Relaxed surfaces of Sr4AlTaO8 (Cmmm)

Miller indices refer to the conventional cell with roughly a = 5.4 Å, b = 12.6 Å, c = 5.4 Å. A slab's termination, or an adsorbate's site, needn't be the most stable one. Unless it was free, the lattice is the bulk crystal's, which may come from another functional.

A (010) slab (2 Al, 16 O, 8 Sr and 2 Ta atoms), relaxed in r2SCAN:
28
Lattice="5.464 0 0 0 5.4768 0 0 0 25.7652" pbc="T T F"
O 2.732 0 7.712
O 0 2.738 7.774
Sr 0 0 7.879
Sr 2.732 2.738 7.868
Ta 2.732 0 9.702
O 1.347 1.39 9.714
O 4.117 1.39 9.714
Al 0 2.738 9.706
O 1.347 4.087 9.714
O 4.117 4.087 9.714
Sr 0 0 11.625
Sr 2.732 2.738 11.555
O 2.732 0 11.738
O 0 2.738 11.682
O 2.732 2.738 14.027
O 0 0 14.084
Sr 0 2.738 14.14
Sr 2.732 0 14.21
Al 0 0 16.059
O 1.347 1.349 16.052
O 4.117 1.349 16.052
Ta 2.732 2.738 16.063
O 1.347 4.128 16.052
O 4.117 4.128 16.052
Sr 2.732 0 17.897
Sr 0 2.738 17.886
O 0 0 17.991
O 2.732 2.738 18.053
